Relaxed structures from a DFT study of the step PH3(g) + H* → PH2* + H2(g) (at a surface P atom; with one H on each dimer) on H-covered In0.5Ga0.5P(001)-2×2

They can include metastable forms, forms that only their symmetry keeps from distorting, and reference structures, such as a clean host or a free molecule. Many lattices were held, and may come from another functional. Learned potentials proposed many of the starting structures, and made any amorphous part.

A slab (12 Ga, 16 H, 12 In and 32 P atoms), relaxed in r2SCAN+rVV10 with the first 28 atoms held:
72
Lattice="11.3226 0 0 0 11.3226 0 0 0 21" pbc="T T F"
H 0.646 0.646 4.75
H 6.308 0.646 4.75
H 2.184 2.184 4.75
H 7.846 2.184 4.75
H 5.015 5.015 4.75
H 10.676 5.015 4.75
H 0.646 6.308 4.75
H 6.308 6.308 4.75
H 2.184 7.846 4.75
H 7.846 7.846 4.75
H 5.015 10.676 4.75
H 10.676 10.676 4.75
P 1.415 1.415 5.679
P 7.077 1.415 5.679
P 4.246 4.246 5.679
P 9.907 4.246 5.679
P 1.415 7.077 5.679
P 7.077 7.077 5.679
P 4.246 9.907 5.679
P 9.907 9.907 5.679
Ga 2.831 0 7.094
In 8.492 0 7.094
Ga 0 2.831 7.094
Ga 5.661 2.831 7.094
In 2.831 5.661 7.094
Ga 8.492 5.661 7.094
In 0 8.492 7.094
In 5.661 8.492 7.094
P 4.235 1.459 8.417
P 7.239 4.1 8.4
P 1.401 4.135 8.483
P 9.798 7.072 8.52
P 1.481 10.013 8.517
P 9.934 1.562 8.558
P 4.154 7.178 8.573
P 7.117 9.904 8.596
Ga 0.033 0.092 9.742
In 5.743 5.624 9.739
Ga 2.848 2.813 9.758
Ga 8.566 8.586 9.832
Ga 8.556 2.892 10.04
In 0.006 5.633 10.018
In 5.703 0.092 10.08
In 2.85 8.632 10.19
P 1.498 1.389 11.036
P 9.959 10.026 11.044
P 4.212 4.173 11.09
P 7.142 7.225 11.082
P 9.844 4.244 11.545
P 7.184 1.581 11.581
P 1.474 7.013 11.647
P 4.387 9.93 11.736
Ga 8.756 11.305 12.636
In 0.098 2.638 12.744
Ga 5.461 2.981 12.681
Ga 3.137 5.581 12.656
Ga 5.814 8.28 12.684
In 8.461 5.968 12.827
In 11.118 8.596 12.824
In 2.855 0.29 12.892
P 6.303 4.954 13.829
P 7.709 9.369 13.764
P 2.252 3.679 13.892
P 4.798 6.584 14.02
P 0.689 10.709 14.039
P 10.342 0.852 14.206
P 3.865 2.17 14.259
P 9.237 7.847 14.376
H 7.313 9.834 15.042
H 1.959 4.085 15.216
H 6.506 4.582 15.178
H 0.925 10.382 15.395

A slab (12 Ga, 16 H, 12 In and 32 P atoms), relaxed in rev-vdW-DF2 with the first 28 atoms held:
72
Lattice="11.3226 0 0 0 11.3226 0 0 0 21" pbc="T T F"
H 0.646 0.646 4.75
H 6.308 0.646 4.75
H 2.184 2.184 4.75
H 7.846 2.184 4.75
H 5.015 5.015 4.75
H 10.676 5.015 4.75
H 0.646 6.308 4.75
H 6.308 6.308 4.75
H 2.184 7.846 4.75
H 7.846 7.846 4.75
H 5.015 10.676 4.75
H 10.676 10.676 4.75
P 1.415 1.415 5.679
P 7.077 1.415 5.679
P 4.246 4.246 5.679
P 9.907 4.246 5.679
P 1.415 7.077 5.679
P 7.077 7.077 5.679
P 4.246 9.907 5.679
P 9.907 9.907 5.679
Ga 2.831 0 7.094
In 8.492 0 7.094
Ga 0 2.831 7.094
Ga 5.661 2.831 7.094
In 2.831 5.661 7.094
Ga 8.492 5.661 7.094
In 0 8.492 7.094
In 5.661 8.492 7.094
P 4.234 1.46 8.436
P 7.238 4.1 8.417
P 1.407 4.133 8.506
P 9.795 7.079 8.54
P 1.481 10.011 8.54
P 9.934 1.56 8.578
P 4.155 7.18 8.598
P 7.122 9.9 8.617
Ga 0.041 0.098 9.788
Ga 2.859 2.819 9.807
In 5.75 5.628 9.78
Ga 8.575 8.595 9.884
In 0.01 5.642 10.046
In 5.705 0.09 10.109
Ga 8.557 2.896 10.073
In 2.855 8.64 10.235
P 1.509 1.393 11.101
P 9.975 10.027 11.115
P 4.227 4.175 11.16
P 7.15 7.228 11.15
P 7.187 1.579 11.628
P 9.848 4.254 11.588
P 1.479 7.016 11.697
P 4.396 9.938 11.79
Ga 3.15 5.596 12.729
Ga 8.762 11.319 12.709
In 0.089 2.644 12.814
Ga 5.47 2.971 12.766
Ga 5.809 8.279 12.767
In 8.483 5.98 12.912
In 11.129 8.588 12.915
In 2.88 0.306 12.976
P 7.708 9.38 13.846
P 6.317 4.955 13.915
P 2.248 3.692 13.971
P 4.795 6.593 14.137
P 0.7 10.718 14.122
P 10.336 0.868 14.314
P 3.877 2.181 14.379
P 9.245 7.854 14.496
H 7.305 9.852 15.134
H 1.947 4.105 15.305
H 6.523 4.581 15.277
H 0.94 10.395 15.492

A slab (12 Ga, 16 H, 12 In and 32 P atoms), relaxed in PBEsol with the first 28 atoms held:
72
Lattice="11.3226 0 0 0 11.3226 0 0 0 21" pbc="T T F"
H 0.646 0.646 4.75
H 6.308 0.646 4.75
H 2.184 2.184 4.75
H 7.846 2.184 4.75
H 5.015 5.015 4.75
H 10.676 5.015 4.75
H 0.646 6.308 4.75
H 6.308 6.308 4.75
H 2.184 7.846 4.75
H 7.846 7.846 4.75
H 5.015 10.676 4.75
H 10.676 10.676 4.75
P 1.415 1.415 5.679
P 7.077 1.415 5.679
P 4.246 4.246 5.679
P 9.907 4.246 5.679
P 1.415 7.077 5.679
P 7.077 7.077 5.679
P 4.246 9.907 5.679
P 9.907 9.907 5.679
Ga 2.831 0 7.094
In 8.492 0 7.094
Ga 0 2.831 7.094
Ga 5.661 2.831 7.094
In 2.831 5.661 7.094
Ga 8.492 5.661 7.094
In 0 8.492 7.094
In 5.661 8.492 7.094
P 4.237 1.455 8.413
P 7.24 4.1 8.393
P 9.931 1.562 8.548
P 1.405 4.134 8.478
P 9.8 7.072 8.516
P 1.481 10.009 8.513
P 4.153 7.181 8.567
P 7.117 9.902 8.589
Ga 0.038 0.099 9.731
In 5.747 5.629 9.725
Ga 2.858 2.817 9.751
Ga 8.575 8.593 9.824
Ga 8.56 2.895 10.028
In 0.008 5.632 10.007
In 5.706 0.09 10.07
In 2.854 8.638 10.183
P 1.503 1.396 11.025
P 9.966 10.032 11.031
P 4.224 4.177 11.077
P 7.14 7.235 11.065
P 9.848 4.246 11.532
P 7.189 1.579 11.56
P 1.48 7.014 11.621
P 4.392 9.936 11.721
Ga 3.15 5.59 12.631
Ga 8.762 11.312 12.616
In 0.099 2.639 12.732
Ga 5.47 2.975 12.66
Ga 5.813 8.282 12.674
In 8.466 5.979 12.797
In 11.127 8.592 12.793
In 2.872 0.305 12.87
P 7.723 9.367 13.728
P 2.26 3.68 13.85
P 6.309 4.96 13.785
P 4.802 6.583 14.01
P 0.7 10.709 13.987
P 10.354 0.848 14.188
P 3.872 2.179 14.243
P 9.249 7.848 14.347
H 7.337 9.828 15.026
H 6.52 4.591 15.149
H 1.966 4.083 15.19
H 0.936 10.38 15.357

A slab (12 Ga, 17 H, 12 In and 33 P atoms), relaxed in r2SCAN+rVV10 with the first 28 atoms held:
74
Lattice="11.3226 0 0 0 11.3226 0 0 0 22" pbc="T T F"
H 0.646 0.646 4.75
H 6.308 0.646 4.75
H 2.184 2.184 4.75
H 7.846 2.184 4.75
H 5.015 5.015 4.75
H 10.676 5.015 4.75
H 0.646 6.308 4.75
H 6.308 6.308 4.75
H 2.184 7.846 4.75
H 7.846 7.846 4.75
H 5.015 10.676 4.75
H 10.676 10.676 4.75
P 1.415 1.415 5.679
P 7.077 1.415 5.679
P 4.246 4.246 5.679
P 9.907 4.246 5.679
P 1.415 7.077 5.679
P 7.077 7.077 5.679
P 4.246 9.907 5.679
P 9.907 9.907 5.679
Ga 2.831 0 7.094
In 8.492 0 7.094
Ga 0 2.831 7.094
Ga 5.661 2.831 7.094
In 2.831 5.661 7.094
Ga 8.492 5.661 7.094
In 0 8.492 7.094
In 5.661 8.492 7.094
P 4.236 1.46 8.411
P 7.233 4.106 8.406
P 1.404 4.131 8.489
P 9.798 7.073 8.511
P 1.482 10.011 8.517
P 9.931 1.566 8.553
P 4.158 7.174 8.574
P 7.118 9.905 8.599
Ga 0.027 0.094 9.722
Ga 2.876 2.828 9.765
In 5.742 5.629 9.769
Ga 8.554 8.566 9.83
Ga 8.559 2.889 10.04
In 11.316 5.635 10.012
In 5.693 0.094 10.074
In 2.848 8.624 10.186
P 1.511 1.376 11.021
P 9.974 10.003 11.029
P 4.24 4.154 11.123
P 7.16 7.211 11.103
P 7.161 1.599 11.578
P 9.799 4.285 11.55
P 1.488 6.988 11.639
P 4.397 9.918 11.723
Ga 8.605 11.216 12.513
In 0.218 2.82 12.631
Ga 3.207 5.61 12.67
Ga 5.782 8.231 12.687
Ga 5.548 3.129 12.805
In 11.072 8.496 12.796
In 2.931 0.325 12.864
In 8.264 5.857 12.944
P 7.684 9.348 13.761
P 10.445 0.786 13.862
P 2.298 3.703 13.916
P 0.773 10.607 13.981
P 4.835 6.561 14.073
P 6.329 4.867 14.232
P 3.87 2.17 14.282
P 9.208 7.836 14.371
H 7.309 9.881 15.019
H 1.915 4.073 15.228
H 0.837 10.449 15.385
P 9.693 1.283 15.853
H 9.583 11.269 16.323
H 10.959 1.5 16.462

A slab (12 Ga, 17 H, 12 In and 33 P atoms), relaxed in rev-vdW-DF2 with the first 28 atoms held:
74
Lattice="11.3226 0 0 0 11.3226 0 0 0 22" pbc="T T F"
H 0.646 0.646 4.75
H 6.308 0.646 4.75
H 2.184 2.184 4.75
H 7.846 2.184 4.75
H 5.015 5.015 4.75
H 10.676 5.015 4.75
H 0.646 6.308 4.75
H 6.308 6.308 4.75
H 2.184 7.846 4.75
H 7.846 7.846 4.75
H 5.015 10.676 4.75
H 10.676 10.676 4.75
P 1.415 1.415 5.679
P 7.077 1.415 5.679
P 4.246 4.246 5.679
P 9.907 4.246 5.679
P 1.415 7.077 5.679
P 7.077 7.077 5.679
P 4.246 9.907 5.679
P 9.907 9.907 5.679
Ga 2.831 0 7.094
In 8.492 0 7.094
Ga 0 2.831 7.094
Ga 5.661 2.831 7.094
In 2.831 5.661 7.094
Ga 8.492 5.661 7.094
In 0 8.492 7.094
In 5.661 8.492 7.094
P 4.233 1.465 8.434
P 7.233 4.106 8.426
P 1.407 4.132 8.51
P 9.796 7.077 8.533
P 1.48 10.013 8.537
P 9.93 1.565 8.578
P 4.155 7.178 8.597
P 7.122 9.899 8.622
Ga 0.034 0.102 9.771
Ga 2.88 2.838 9.814
In 5.746 5.634 9.806
Ga 8.56 8.57 9.882
In 11.321 5.641 10.044
In 5.699 0.101 10.104
Ga 8.564 2.895 10.081
In 2.847 8.639 10.227
P 1.523 1.382 11.091
P 9.986 10.002 11.099
P 4.249 4.165 11.195
P 7.165 7.208 11.173
P 7.159 1.609 11.631
P 9.799 4.302 11.604
P 1.493 6.993 11.69
P 4.405 9.929 11.774
Ga 8.605 11.224 12.582
In 0.221 2.836 12.711
Ga 3.219 5.637 12.75
Ga 5.774 8.234 12.764
Ga 5.56 3.138 12.894
In 11.075 8.484 12.888
In 2.951 0.341 12.955
In 8.268 5.859 13.042
P 7.68 9.353 13.845
P 10.444 0.799 13.946
P 2.302 3.723 14.006
P 0.783 10.608 14.07
P 4.832 6.581 14.197
P 3.887 2.182 14.404
P 6.334 4.87 14.36
P 9.213 7.837 14.495
H 7.3 9.901 15.111
H 1.905 4.091 15.328
H 0.847 10.461 15.488
P 9.666 1.312 15.946
H 9.559 11.287 16.424
H 10.941 1.53 16.565

A slab (12 Ga, 17 H, 12 In and 33 P atoms), relaxed in PBEsol with the first 28 atoms held:
74
Lattice="11.3226 0 0 0 11.3226 0 0 0 22" pbc="T T F"
H 0.646 0.646 4.75
H 6.308 0.646 4.75
H 2.184 2.184 4.75
H 7.846 2.184 4.75
H 5.015 5.015 4.75
H 10.676 5.015 4.75
H 0.646 6.308 4.75
H 6.308 6.308 4.75
H 2.184 7.846 4.75
H 7.846 7.846 4.75
H 5.015 10.676 4.75
H 10.676 10.676 4.75
P 1.415 1.415 5.679
P 7.077 1.415 5.679
P 4.246 4.246 5.679
P 9.907 4.246 5.679
P 1.415 7.077 5.679
P 7.077 7.077 5.679
P 4.246 9.907 5.679
P 9.907 9.907 5.679
Ga 2.831 0 7.094
In 8.492 0 7.094
Ga 0 2.831 7.094
Ga 5.661 2.831 7.094
In 2.831 5.661 7.094
Ga 8.492 5.661 7.094
In 0 8.492 7.094
In 5.661 8.492 7.094
P 4.231 1.462 8.408
P 7.237 4.102 8.4
P 9.927 1.567 8.546
P 1.403 4.134 8.484
P 9.797 7.075 8.507
P 1.482 10.008 8.512
P 4.159 7.174 8.567
P 7.114 9.906 8.592
Ga 0.031 0.101 9.71
Ga 2.874 2.835 9.76
In 5.744 5.627 9.753
Ga 8.556 8.573 9.822
Ga 8.564 2.892 10.036
In 11.316 5.636 10.002
In 5.69 0.097 10.059
In 2.855 8.629 10.176
P 1.511 1.38 11.014
P 9.975 10.012 11.014
P 4.242 4.164 11.11
P 7.155 7.214 11.087
P 9.801 4.291 11.542
P 7.158 1.604 11.556
P 1.491 6.993 11.613
P 4.399 9.928 11.707
Ga 8.603 11.222 12.496
In 0.218 2.821 12.623
Ga 3.215 5.632 12.649
Ga 5.773 8.233 12.67
Ga 5.556 3.137 12.778
In 11.068 8.492 12.759
In 2.935 0.338 12.851
In 8.263 5.865 12.921
P 7.691 9.338 13.723
P 10.454 0.782 13.84
P 2.308 3.714 13.874
P 0.78 10.599 13.93
P 4.842 6.562 14.068
P 6.331 4.873 14.213
P 3.88 2.186 14.259
P 9.216 7.831 14.343
H 7.328 9.872 14.999
H 1.92 4.072 15.202
H 0.838 10.447 15.349
P 9.738 1.241 15.862
H 9.639 11.196 16.289
H 11.038 1.415 16.444
